Relaxed surfaces of InCrTeO6 (P-31c)

Miller indices refer to the conventional cell with roughly a = 5.1 Å, c = 9.2 Å. A slab's termination, or an adsorbate's site, needn't be the most stable one. Unless it was free, the lattice is the bulk crystal's, which may come from another functional.

A (0001) slab with NH3 added as an adsorbate (8 Cr, 3 H, 8 In, 1 N, 48 O and 8 Te atoms), relaxed in r2SCAN+U with the first 22 atoms held:
76
Lattice="5.0966 8.8276 0 -5.0966 8.8276 0 0 0 23.5009" pbc="T T F"
O -0.986 7.092 7.023
O -3.092 8.778 7.004
O 2.004 8.778 7.003
O -1.019 10.584 6.987
O 4.078 10.583 6.987
O -0.986 15.919 7.022
O 1.535 2.743 7.107
O 1.575 6.04 7.136
O 1.534 11.57 7.106
O 1.575 14.87 7.137
In -0.005 0.028 7.239
O -0.706 4.462 7.156
In -0.005 8.856 7.241
O -0.706 13.29 7.156
Te -0.021 3.038 8.097
Te -2.554 7.249 8.143
Te 2.542 7.249 8.141
Cr -2.577 10.342 8.14
Cr 2.52 10.341 8.14
Te -0.021 11.866 8.096
Cr 0.006 5.844 8.206
Cr 0.006 14.672 8.205
O -1.64 8.755 9.049
O 3.458 8.753 9.045
O 0.74 1.425 9.077
O 0.873 7.473 9.135
O 0.749 10.273 9.095
O -1.612 2.825 9.239
O -4.21 7.451 9.156
O -1.614 11.667 9.232
O 0.715 4.352 9.334
O -1.688 6.01 9.31
O 3.397 5.996 9.298
O 0.723 13.187 9.322
In 2.564 13.186 10.366
In -2.526 13.183 10.453
In -0.026 0.061 10.599
In -0.035 8.89 10.601
O 1.598 5.903 11.719
O -3.293 8.87 11.711
O 1.806 8.892 11.705
O -0.871 16.076 11.694
O -0.863 7.29 11.756
O -0.949 10.413 11.793
O 4.142 10.373 11.805
O -3.376 11.683 11.792
O -0.808 13.302 11.839
O -0.915 4.488 11.928
O 1.794 11.8 11.924
O 1.696 14.612 11.866
Cr 0.03 2.897 12.835
Te 0.028 5.977 12.809
Cr -2.564 7.415 12.848
Cr 2.531 7.379 12.779
Te -0.02 14.78 12.804
Te -2.566 10.249 12.883
Te 2.55 10.199 12.941
Cr 0.006 11.755 12.858
In 2.539 13.229 13.656
O 0.587 4.443 13.914
O 3.498 6.077 13.894
O 0.998 7.118 13.923
O -1.899 8.839 13.885
O 3.204 8.759 13.892
O 0.992 10.522 13.925
O -4.079 10.566 13.946
O 0.929 15.976 13.865
O -1.538 2.678 14.021
O -1.527 6.133 13.982
O -1.569 11.563 14.003
O 0.528 13.29 14
In 2.526 4.391 14.542
H 1.47 6.37 15.677
N 1.959 5.661 16.257
H 2.733 6.126 16.718
H 1.325 5.289 16.954

A (0001) slab with NH3 added as an adsorbate (8 Cr, 3 H, 8 In, 1 N, 48 O and 8 Te atoms), relaxed in r2SCAN+U with the first 22 atoms held:
76
Lattice="5.0966 8.8276 0 -5.0966 8.8276 0 0 0 23.5009" pbc="T T F"
O -0.986 7.092 7.023
O -3.092 8.778 7.004
O 2.004 8.778 7.003
O -1.019 10.584 6.987
O 4.078 10.583 6.987
O -0.986 15.919 7.022
O 1.535 2.743 7.107
O 1.575 6.04 7.136
O 1.534 11.57 7.106
O 1.575 14.87 7.137
In -0.005 0.028 7.239
O -0.706 4.462 7.156
In -0.005 8.856 7.241
O -0.706 13.29 7.156
Te -0.021 3.038 8.097
Te -2.554 7.249 8.143
Te 2.542 7.249 8.141
Cr -2.577 10.342 8.14
Cr 2.52 10.341 8.14
Te -0.021 11.866 8.096
Cr 0.006 5.844 8.206
Cr 0.006 14.672 8.205
O 3.457 8.752 9.047
O 0.738 1.421 9.072
O 0.869 7.476 9.133
O -1.641 8.755 9.05
O 0.752 10.275 9.097
O -1.613 2.827 9.237
O -4.21 7.448 9.157
O -1.611 11.665 9.23
O 0.722 4.354 9.333
O -1.689 6.012 9.315
O 3.394 5.995 9.3
O 0.721 13.188 9.318
In 2.547 13.182 10.366
In -2.517 13.176 10.462
In -0.017 0.061 10.602
In -0.03 8.894 10.598
O 1.587 5.962 11.702
O -3.287 8.85 11.716
O 1.802 8.89 11.72
O -3.396 11.645 11.735
O -0.873 16.075 11.699
O -0.834 7.295 11.791
O -0.947 10.406 11.787
O 4.133 10.368 11.799
O -0.778 13.299 11.802
O -0.914 4.462 11.881
O 1.79 11.798 11.929
O 1.702 14.6 11.892
Cr 0.04 2.89 12.812
Te 0.018 5.91 12.759
Cr 2.565 7.388 12.768
Te -0.036 14.764 12.82
Cr -2.563 7.411 12.865
Te 2.55 10.209 12.945
Te -2.572 10.259 12.875
Cr -0.008 11.755 12.853
In 2.514 13.225 13.688
O 0.672 4.456 13.832
O 3.456 6.032 13.853
O 0.953 7.189 13.933
O 3.217 8.761 13.887
O -1.901 8.851 13.883
O 0.99 10.524 13.929
O -4.095 10.553 13.924
O -1.617 11.615 13.947
O 0.927 15.96 13.874
O -1.529 2.692 14.01
O -1.492 6.103 13.969
O 0.507 13.277 14.015
H 1.12 6.835 14.848
In -2.55 13.201 14.813
N 1.878 5.617 16.3
H 2.638 6.052 16.813
H 1.276 5.171 16.983

A (0001) slab with NH3 added as an adsorbate (8 Cr, 3 H, 8 In, 1 N, 48 O and 8 Te atoms), relaxed in r2SCAN+U with the first 22 atoms held:
76
Lattice="5.0966 8.8276 0 -5.0966 8.8276 0 0 0 23.5009" pbc="T T F"
O -0.986 7.092 7.023
O -3.092 8.778 7.004
O 2.004 8.778 7.003
O -1.019 10.584 6.987
O 4.078 10.583 6.987
O -0.986 15.919 7.022
O 1.535 2.743 7.107
O 1.575 6.04 7.136
O 1.534 11.57 7.106
O 1.575 14.87 7.137
In -0.005 0.028 7.239
O -0.706 4.462 7.156
In -0.005 8.856 7.241
O -0.706 13.29 7.156
Te -0.021 3.038 8.097
Te -2.554 7.249 8.143
Te 2.542 7.249 8.141
Cr -2.577 10.342 8.14
Cr 2.52 10.341 8.14
Te -0.021 11.866 8.096
Cr 0.006 5.844 8.206
Cr 0.006 14.672 8.205
O -1.641 8.755 9.048
O 3.457 8.753 9.045
O 0.74 1.426 9.077
O 0.873 7.471 9.136
O 0.749 10.272 9.095
O -1.612 2.825 9.239
O -4.211 7.45 9.156
O -1.614 11.668 9.232
O 0.715 4.352 9.335
O -1.688 6.01 9.309
O 3.397 5.997 9.298
O 0.722 13.187 9.323
In 2.566 13.185 10.366
In -2.525 13.184 10.452
In -0.03 0.057 10.599
In -0.033 8.887 10.602
O 1.604 5.893 11.732
O -3.295 8.871 11.709
O 1.809 8.887 11.704
O -0.871 16.072 11.697
O -0.862 7.285 11.754
O -0.947 10.41 11.788
O 4.144 10.371 11.805
O -3.37 11.692 11.802
O -0.816 13.301 11.849
O -0.914 4.486 11.93
O 1.797 11.796 11.923
O 1.694 14.61 11.867
Cr 0.03 2.897 12.837
Te 0.028 5.978 12.814
Cr -2.565 7.412 12.845
Cr 2.53 7.375 12.783
Te -0.021 14.779 12.81
Te -2.564 10.248 12.88
Te 2.552 10.194 12.941
Cr 0.009 11.751 12.854
In 2.541 13.226 13.65
O 0.583 4.443 13.922
O 3.5 6.075 13.904
O 0.997 7.119 13.925
O -1.898 8.837 13.879
O 3.21 8.755 13.892
O 0.992 10.515 13.921
O -4.073 10.571 13.949
O 0.93 15.977 13.866
O -1.539 2.676 14.02
O -1.529 6.131 13.98
O -1.563 11.554 14.001
O 0.53 13.286 14.001
In 2.525 4.379 14.521
H 1.541 6.367 15.745
N 2.044 5.64 16.28
H 2.859 6.081 16.693
H 1.439 5.289 17.013

A (0001) slab (8 Cr, 8 In, 48 O and 8 Te atoms), relaxed in r2SCAN+U with the first 22 atoms held:
72
Lattice="5.0966 8.8276 0 -5.0966 8.8276 0 0 0 23.5009" pbc="T T F"
O -0.986 7.092 7.023
O -3.092 8.778 7.004
O 2.004 8.778 7.003
O -1.019 10.584 6.987
O 4.078 10.583 6.987
O -0.986 15.919 7.022
O 1.535 2.743 7.107
O 1.575 6.04 7.136
O 1.534 11.57 7.106
O 1.575 14.87 7.137
In -0.005 0.028 7.239
O -0.706 4.462 7.156
In -0.005 8.856 7.241
O -0.706 13.29 7.156
Te -0.021 3.038 8.097
Te -2.554 7.249 8.143
Te 2.542 7.249 8.141
Cr -2.577 10.342 8.14
Cr 2.52 10.341 8.14
Te -0.021 11.866 8.096
Cr 0.006 5.844 8.206
Cr 0.006 14.672 8.205
O -1.635 8.752 9.042
O 3.462 8.752 9.041
O 0.745 1.438 9.087
O -4.214 7.456 9.149
O 0.883 7.456 9.149
O 0.745 10.266 9.087
O -1.616 2.835 9.232
O -1.616 11.663 9.232
O 0.71 4.356 9.338
O -1.694 6.001 9.302
O 3.403 6.001 9.301
O 0.71 13.183 9.338
In -2.524 13.189 10.399
In 2.572 13.188 10.398
In -0.031 0.054 10.611
In -0.031 8.882 10.611
O -0.862 7.24 11.705
O -3.266 8.887 11.668
O 1.831 8.886 11.669
O -0.862 16.068 11.705
O -0.94 10.408 11.775
O 4.157 10.407 11.775
O 1.658 5.787 11.858
O -3.301 11.804 11.921
O 1.796 11.803 11.921
O 1.657 14.613 11.858
O -0.922 4.489 11.966
O -0.921 13.317 11.966
Cr -2.562 7.398 12.801
Cr 2.534 7.398 12.803
Cr 0.021 2.901 12.869
Te -0.002 5.993 12.866
Te -2.535 10.203 12.911
Te 2.561 10.203 12.911
Cr 0.022 11.728 12.868
Te -0.002 14.821 12.865
O -1.849 8.779 13.85
In -2.551 13.213 13.768
In 2.546 13.214 13.767
O -4.131 7.201 13.87
O 0.965 7.201 13.871
O 3.247 8.78 13.851
O -4.091 10.498 13.9
O 1.006 10.498 13.901
O 0.536 4.464 14.004
O 3.526 6.149 13.985
O -1.571 6.15 13.985
O -1.537 11.485 14.021
O 3.559 11.486 14.021
O 0.536 13.291 14.004
